Relaxed structures: Pm-3m LuMg(100) on Fm-3m NaCl(100)

9 cells of LuMg(100) on 8 of NaCl(100), with [001] along [001]; the film is strained by −0.2% and −0.2% in the plane and +0.3% along its normal. The learned potential PET-MAD placed the film on the substrate, for up to three pairs of terminations. DFT then relaxed up to 6 Å on each side of the interface, with the rest of the substrate held and the rest of the film rigid, and the same atoms of each slab alone.

The interface (56 Cl, 36 Lu, 36 Mg and 56 Na atoms), relaxed in r2SCAN+rVV10:
184
Lattice="7.8509 7.8509 0 -7.8509 7.8509 0 0 0 46.08" pbc="T T F"
Cl -1.96 1.96 6.781
Cl -5.885 5.886 6.781
Cl -1.96 5.886 6.781
Cl 1.966 5.886 6.781
Cl -5.885 9.811 6.781
Cl -1.96 9.811 6.781
Cl 1.966 9.811 6.781
Cl -1.96 13.737 6.781
Na -3.922 3.925 6.887
Na 0.003 3.925 6.887
Na 0.003 7.85 6.887
Na 3.929 7.85 6.887
Na -7.848 7.85 6.887
Na -3.922 7.85 6.887
Na -3.922 11.775 6.887
Na 0.003 11.775 6.887
Na -1.952 1.968 9.595
Cl -3.923 3.925 9.626
Cl 0.002 3.925 9.626
Na -5.877 5.893 9.595
Na -1.952 5.893 9.595
Na 1.974 5.893 9.595
Cl -7.848 7.85 9.626
Cl -3.923 7.85 9.626
Cl 0.003 7.85 9.626
Cl 3.928 7.85 9.626
Na -5.877 9.819 9.595
Na -1.952 9.819 9.595
Na 1.974 9.819 9.595
Cl -3.923 11.776 9.626
Cl 0.003 11.776 9.626
Na -1.952 13.744 9.595
Na 0 0 12.393
Cl -1.963 1.963 12.393
Cl 1.963 1.963 12.393
Na -3.925 3.926 12.393
Na 0 3.926 12.393
Na 3.926 3.926 12.393
Cl -5.888 5.888 12.393
Cl -1.963 5.888 12.393
Cl 1.963 5.888 12.393
Cl 5.888 5.888 12.393
Na -3.925 7.851 12.393
Na 0 7.851 12.393
Na 3.925 7.851 12.393
Cl -1.963 9.814 12.393
Cl 1.963 9.814 12.393
Na 0 11.776 12.393
Cl 0 0 15.169
Na -1.963 1.963 15.169
Na 1.963 1.963 15.169
Cl -3.925 3.926 15.169
Cl 0 3.926 15.169
Cl 3.926 3.926 15.169
Na -5.888 5.888 15.169
Na -1.963 5.888 15.169
Na 1.963 5.888 15.169
Na 5.888 5.888 15.169
Cl -3.925 7.851 15.169
Cl 0 7.851 15.169
Cl 3.925 7.851 15.169
Na -1.963 9.814 15.169
Na 1.963 9.814 15.169
Cl 0 11.776 15.169
Na 0 0 17.945
Cl -1.963 1.963 17.945
Cl 1.963 1.963 17.945
Na -3.925 3.926 17.945
Na 0 3.926 17.945
Na 3.926 3.926 17.945
Cl -5.888 5.888 17.945
Cl -1.963 5.888 17.945
Cl 1.963 5.888 17.945
Cl 5.888 5.888 17.945
Na -3.925 7.851 17.945
Na 0 7.851 17.945
Na 3.925 7.851 17.945
Cl -1.963 9.814 17.945
Cl 1.963 9.814 17.945
Na 0 11.776 17.945
Cl -0.012 3.88 20.694
Cl 3.913 3.964 20.699
Na -5.861 5.878 20.733
Na -1.973 5.905 20.71
Na 1.912 5.883 20.74
Na 5.874 5.903 20.705
Cl 0.009 7.849 20.682
Cl -3.967 7.851 20.686
Na -5.862 9.825 20.733
Na -1.971 9.796 20.695
Na 1.912 9.818 20.74
Na 5.873 9.8 20.706
Cl 3.914 11.738 20.706
Cl -0.011 11.823 20.69
Cl 3.905 7.85 20.777
Cl -7.847 7.851 20.804
Na -0.068 3.873 23.411
Na 3.958 3.971 23.43
Cl -1.981 5.923 23.38
Cl -1.975 9.778 23.357
Na 3.949 11.715 23.447
Na -0.064 11.829 23.403
Na 3.859 7.849 23.529
Na -3.927 7.853 23.485
Na -0.045 7.852 23.511
Cl -5.754 5.813 23.593
Cl 1.784 5.832 23.562
Cl 5.858 5.869 23.568
Na -7.837 7.852 23.567
Cl 5.857 9.831 23.566
Cl -5.756 9.89 23.587
Cl 1.788 9.867 23.555
Lu -2.049 2.398 26.373
Lu -4.915 5.425 26.405
Lu -4.914 10.294 26.407
Lu -2.055 13.314 26.374
Lu 0.685 5.388 26.466
Lu 0.672 10.335 26.478
Lu -2.091 7.86 26.61
Lu -7.332 7.861 26.931
Lu 3.135 7.868 26.864
Mg -2.115 5.153 28.193
Mg -2.12 10.561 28.197
Mg 0.467 2.752 28.306
Mg 3.216 5.112 28.274
Mg 3.217 10.613 28.273
Mg 0.468 12.97 28.31
Mg -4.631 7.858 28.378
Mg 0.455 7.857 28.362
Mg 5.741 7.856 28.458
Lu -4.733 5.274 30.141
Lu 0.539 5.277 30.138
Lu -4.734 10.444 30.139
Lu 0.538 10.44 30.137
Lu -2.091 2.605 30.158
Lu -7.299 7.859 30.211
Lu -2.09 7.859 30.173
Lu 3.101 7.859 30.193
Lu -2.09 13.109 30.157
Mg 0.521 2.624 32.016
Mg -2.096 5.241 32.016
Mg 3.138 5.241 32.016
Mg -4.713 7.858 32.016
Mg 0.521 7.858 32.016
Mg 5.755 7.858 32.016
Mg -2.096 10.475 32.016
Mg 3.138 10.475 32.016
Mg 0.521 13.092 32.016
Lu -2.096 2.624 33.877
Lu -4.713 5.241 33.877
Lu 0.521 5.241 33.877
Lu -7.33 7.858 33.877
Lu -2.096 7.858 33.877
Lu 3.138 7.858 33.877
Lu -4.713 10.475 33.877
Lu 0.521 10.475 33.877
Lu -2.096 13.092 33.877
Mg 0.523 2.624 35.695
Mg -2.094 5.241 35.695
Mg 3.14 5.241 35.695
Mg -4.711 7.858 35.695
Mg 0.523 7.858 35.695
Mg 5.757 7.858 35.695
Mg -2.094 10.475 35.695
Mg 3.14 10.475 35.695
Mg 0.523 13.092 35.695
Lu -2.094 2.624 37.55
Lu -4.711 5.241 37.55
Lu 0.523 5.241 37.55
Lu -7.328 7.858 37.55
Lu -2.094 7.858 37.55
Lu 3.139 7.858 37.55
Lu -4.711 10.475 37.55
Lu 0.523 10.475 37.55
Lu -2.094 13.092 37.55
Mg 0.521 2.623 39.456
Mg -2.096 5.24 39.456
Mg 3.138 5.24 39.456
Mg -4.713 7.857 39.456
Mg 0.521 7.857 39.456
Mg 5.755 7.857 39.456
Mg -2.096 10.474 39.456
Mg 3.138 10.474 39.456
Mg 0.521 13.091 39.456

The strained slab of Pm-3m LuMg(100) alone (36 Lu and 36 Mg atoms), relaxed in r2SCAN+rVV10:
72
Lattice="7.8509 7.8509 0 -7.8509 7.8509 0 0 0 26.88" pbc="T T F"
Lu -2.112 2.629 6.99
Lu -4.729 5.246 6.99
Lu 0.505 5.246 6.99
Lu -7.346 7.863 6.99
Lu -2.112 7.863 6.99
Lu 3.122 7.863 6.99
Lu -4.729 10.48 6.99
Lu 0.505 10.48 6.99
Lu -2.112 13.097 6.99
Mg 0.505 2.629 8.768
Mg -2.112 5.246 8.768
Mg 3.122 5.246 8.768
Mg -4.729 7.863 8.768
Mg 0.505 7.863 8.768
Mg 5.739 7.863 8.768
Mg -2.112 10.48 8.768
Mg 3.122 10.48 8.768
Mg 0.505 13.097 8.768
Lu -2.112 2.629 10.601
Lu -4.729 5.246 10.601
Lu 0.505 5.246 10.601
Lu -7.346 7.863 10.601
Lu -2.112 7.863 10.601
Lu 3.122 7.863 10.601
Lu -4.729 10.48 10.601
Lu 0.505 10.48 10.601
Lu -2.112 13.097 10.601
Mg 0.504 2.629 12.464
Mg -2.113 5.246 12.464
Mg 3.121 5.246 12.464
Mg -4.73 7.863 12.464
Mg 0.504 7.863 12.464
Mg 5.738 7.863 12.464
Mg -2.113 10.48 12.464
Mg 3.121 10.48 12.464
Mg 0.504 13.097 12.464
Lu -2.113 2.629 14.325
Lu -4.73 5.246 14.325
Lu 0.504 5.246 14.325
Lu -7.347 7.863 14.325
Lu -2.113 7.863 14.325
Lu 3.121 7.863 14.325
Lu -4.73 10.48 14.325
Lu 0.504 10.48 14.325
Lu -2.113 13.097 14.325
Mg 0.506 2.629 16.144
Mg -2.111 5.246 16.144
Mg 3.123 5.246 16.144
Mg -4.728 7.863 16.144
Mg 0.506 7.863 16.144
Mg 5.74 7.863 16.144
Mg -2.111 10.48 16.144
Mg 3.123 10.48 16.144
Mg 0.506 13.097 16.144
Lu -2.111 2.629 17.998
Lu -4.728 5.246 17.998
Lu 0.505 5.246 17.998
Lu -7.345 7.863 17.998
Lu -2.111 7.863 17.998
Lu 3.123 7.863 17.998
Lu -4.728 10.48 17.998
Lu 0.505 10.48 17.998
Lu -2.111 13.097 17.998
Mg 0.504 2.627 19.905
Mg -2.113 5.244 19.905
Mg 3.121 5.244 19.905
Mg -4.73 7.861 19.905
Mg 0.504 7.861 19.905
Mg 5.738 7.861 19.905
Mg -2.113 10.478 19.905
Mg 3.121 10.478 19.905
Mg 0.504 13.095 19.905

The interface (56 Cl, 36 Lu, 36 Mg and 56 Na atoms), relaxed in r2SCAN+rVV10:
184
Lattice="7.8509 7.8509 0 -7.8509 7.8509 0 0 0 46.08" pbc="T T F"
Cl -1.96 1.96 6.725
Cl -5.885 5.886 6.725
Cl -1.96 5.886 6.725
Cl 1.966 5.886 6.725
Cl -5.885 9.811 6.725
Cl -1.96 9.811 6.725
Cl 1.966 9.811 6.725
Cl -1.96 13.737 6.725
Na -3.922 3.925 6.831
Na 0.003 3.925 6.831
Na 0.003 7.85 6.831
Na 3.929 7.85 6.831
Na -7.848 7.85 6.831
Na -3.922 7.85 6.831
Na -3.922 11.775 6.831
Na 0.003 11.775 6.831
Na -1.952 1.968 9.539
Na -5.877 5.893 9.539
Na -1.952 5.893 9.539
Na 1.974 5.893 9.539
Na -5.877 9.819 9.539
Na -1.952 9.819 9.539
Na 1.974 9.819 9.539
Na -1.952 13.744 9.539
Cl -3.923 3.925 9.57
Cl 0.002 3.925 9.57
Cl -7.848 7.85 9.57
Cl -3.923 7.85 9.57
Cl 0.003 7.85 9.57
Cl 3.928 7.85 9.57
Cl -3.923 11.776 9.57
Cl 0.003 11.776 9.57
Na 0 0 12.337
Cl -1.963 1.963 12.337
Cl 1.963 1.963 12.337
Na -3.925 3.926 12.337
Na 0 3.926 12.337
Na 3.926 3.926 12.337
Cl -5.888 5.888 12.337
Cl -1.963 5.888 12.337
Cl 1.963 5.888 12.337
Cl 5.888 5.888 12.337
Na -3.925 7.851 12.337
Na 0 7.851 12.337
Na 3.925 7.851 12.337
Cl -1.963 9.814 12.337
Cl 1.963 9.814 12.337
Na 0 11.776 12.337
Cl 0 0 15.113
Na -1.963 1.963 15.113
Na 1.963 1.963 15.113
Cl -3.925 3.926 15.113
Cl 0 3.926 15.113
Cl 3.926 3.926 15.113
Na -5.888 5.888 15.113
Na -1.963 5.888 15.113
Na 1.963 5.888 15.113
Na 5.888 5.888 15.113
Cl -3.925 7.851 15.113
Cl 0 7.851 15.113
Cl 3.925 7.851 15.113
Na -1.963 9.814 15.113
Na 1.963 9.814 15.113
Cl 0 11.776 15.113
Na 0 0 17.889
Cl -1.963 1.963 17.889
Cl 1.963 1.963 17.889
Na -3.925 3.926 17.889
Na 0 3.926 17.889
Na 3.926 3.926 17.889
Cl -5.888 5.888 17.889
Cl -1.963 5.888 17.889
Cl 1.963 5.888 17.889
Cl 5.888 5.888 17.889
Na -3.925 7.851 17.889
Na 0 7.851 17.889
Na 3.925 7.851 17.889
Cl -1.963 9.814 17.889
Cl 1.963 9.814 17.889
Na 0 11.776 17.889
Na 1.976 5.866 20.647
Cl -0.003 7.841 20.63
Cl -3.925 11.764 20.626
Na -1.976 13.715 20.649
Cl 0.005 15.688 20.628
Cl -0.033 3.915 20.654
Na -1.953 5.885 20.681
Cl -3.925 7.805 20.67
Cl 3.927 7.873 20.654
Na -5.875 9.816 20.651
Na -1.975 9.816 20.652
Na 1.956 9.792 20.684
Na 5.898 9.793 20.684
Cl 0.037 11.766 20.664
Cl 3.926 11.768 20.721
Na 1.958 13.734 20.68
Cl 1.964 5.87 23.339
Cl -1.965 13.72 23.346
Na 0 15.682 23.347
Na 0.02 3.903 23.42
Na -0.008 7.84 23.357
Na 3.929 7.814 23.427
Cl -5.888 9.799 23.353
Cl -1.963 9.8 23.356
Na -0.011 11.754 23.441
Na -3.922 7.843 23.456
Cl 1.941 9.759 23.549
Cl 5.92 9.763 23.531
Na 3.932 11.749 23.465
Na -3.924 11.755 23.486
Cl -1.926 5.89 23.557
Cl 1.937 13.742 23.568
Mg -1.433 6.238 26.381
Mg 1.529 9.195 26.4
Mg 6.441 9.181 26.426
Mg 1.547 14.083 26.367
Mg 1.456 3.737 26.617
Mg 4.012 6.307 26.612
Mg -1.332 11.594 26.64
Mg -3.843 9.095 26.658
Mg 3.997 11.607 26.814
Lu -1.19 3.781 28.541
Lu -3.865 6.432 28.535
Lu 1.332 6.426 28.465
Lu -1.188 8.949 28.49
Lu 3.985 8.948 28.542
Lu -6.522 8.952 28.488
Lu 1.327 11.631 28.537
Lu -1.192 14.279 28.478
Lu -3.866 11.634 28.571
Mg 3.993 11.617 30.34
Mg 1.383 3.769 30.363
Mg -1.242 6.384 30.393
Mg 3.992 6.379 30.364
Mg -3.857 9.014 30.358
Mg 1.378 9.004 30.39
Mg 6.604 9.006 30.387
Mg -1.252 11.618 30.36
Mg 1.376 14.235 30.397
Lu -1.242 3.769 32.209
Lu -3.859 6.386 32.209
Lu 1.375 6.386 32.209
Lu -6.476 9.003 32.209
Lu -1.242 9.003 32.209
Lu 3.992 9.003 32.209
Lu -3.859 11.62 32.209
Lu 1.375 11.62 32.209
Lu -1.242 14.237 32.209
Mg 1.375 3.769 34.071
Mg -1.242 6.386 34.071
Mg 3.992 6.386 34.071
Mg -3.859 9.003 34.071
Mg 1.375 9.003 34.071
Mg 6.609 9.003 34.071
Mg -1.242 11.62 34.071
Mg 3.992 11.62 34.071
Mg 1.375 14.237 34.071
Lu -1.244 3.77 35.901
Lu -3.861 6.387 35.901
Lu 1.373 6.387 35.901
Lu -6.478 9.003 35.901
Lu -1.244 9.003 35.901
Lu 3.99 9.003 35.901
Lu -3.861 11.62 35.901
Lu 1.373 11.62 35.901
Lu -1.244 14.237 35.901
Mg 1.377 3.772 37.73
Mg -1.24 6.389 37.73
Mg 3.994 6.389 37.73
Mg -3.857 9.006 37.73
Mg 1.377 9.006 37.73
Mg 6.611 9.006 37.73
Mg -1.24 11.623 37.73
Mg 3.994 11.623 37.73
Mg 1.377 14.24 37.73
Lu -1.239 3.77 39.56
Lu -3.856 6.387 39.56
Lu 1.378 6.387 39.56
Lu -6.473 9.004 39.56
Lu -1.239 9.004 39.56
Lu 3.995 9.004 39.56
Lu -3.856 11.621 39.56
Lu 1.378 11.621 39.56
Lu -1.239 14.238 39.56

The strained slab of Pm-3m LuMg(100) alone (36 Lu and 36 Mg atoms), relaxed in r2SCAN+rVV10:
72
Lattice="7.8509 7.8509 0 -7.8509 7.8509 0 0 0 26.88" pbc="T T F"
Mg 1.385 3.748 6.898
Mg -1.232 6.365 6.898
Mg 4.002 6.365 6.898
Mg -3.849 8.982 6.898
Mg 1.385 8.982 6.898
Mg 6.619 8.982 6.898
Mg -1.232 11.599 6.898
Mg 4.002 11.599 6.898
Mg 1.385 14.216 6.898
Lu -1.232 3.749 8.874
Lu -3.849 6.366 8.874
Lu 1.385 6.366 8.874
Lu -6.466 8.983 8.874
Lu -1.232 8.983 8.874
Lu 4.002 8.983 8.874
Lu -3.849 11.6 8.874
Lu 1.385 11.6 8.874
Lu -1.232 14.217 8.874
Mg 1.385 3.749 10.727
Mg -1.232 6.366 10.727
Mg 4.002 6.366 10.727
Mg -3.849 8.983 10.727
Mg 1.385 8.983 10.727
Mg 6.619 8.982 10.727
Mg -1.232 11.6 10.727
Mg 4.002 11.6 10.727
Mg 1.385 14.216 10.727
Lu -1.232 3.749 12.555
Lu -3.849 6.366 12.555
Lu 1.385 6.366 12.555
Lu -6.466 8.983 12.555
Lu -1.232 8.983 12.555
Lu 4.002 8.983 12.555
Lu -3.849 11.6 12.555
Lu 1.385 11.6 12.555
Lu -1.232 14.217 12.555
Mg 1.385 3.749 14.416
Mg -1.232 6.366 14.416
Mg 4.002 6.366 14.416
Mg -3.849 8.983 14.416
Mg 1.385 8.983 14.416
Mg 6.619 8.983 14.416
Mg -1.232 11.6 14.416
Mg 4.002 11.6 14.416
Mg 1.385 14.217 14.416
Lu -1.234 3.749 16.247
Lu -3.851 6.366 16.247
Lu 1.383 6.366 16.247
Lu -6.468 8.983 16.247
Lu -1.234 8.983 16.247
Lu 4 8.983 16.247
Lu -3.851 11.6 16.247
Lu 1.383 11.6 16.247
Lu -1.234 14.217 16.247
Mg 1.387 3.752 18.076
Mg -1.23 6.369 18.076
Mg 4.004 6.369 18.076
Mg -3.847 8.986 18.076
Mg 1.387 8.986 18.076
Mg 6.621 8.986 18.076
Mg -1.23 11.603 18.076
Mg 4.004 11.603 18.076
Mg 1.387 14.22 18.076
Lu -1.229 3.75 19.906
Lu -3.846 6.367 19.906
Lu 1.388 6.367 19.906
Lu -6.463 8.984 19.906
Lu -1.229 8.984 19.906
Lu 4.005 8.984 19.906
Lu -3.846 11.601 19.906
Lu 1.388 11.601 19.906
Lu -1.229 14.218 19.906
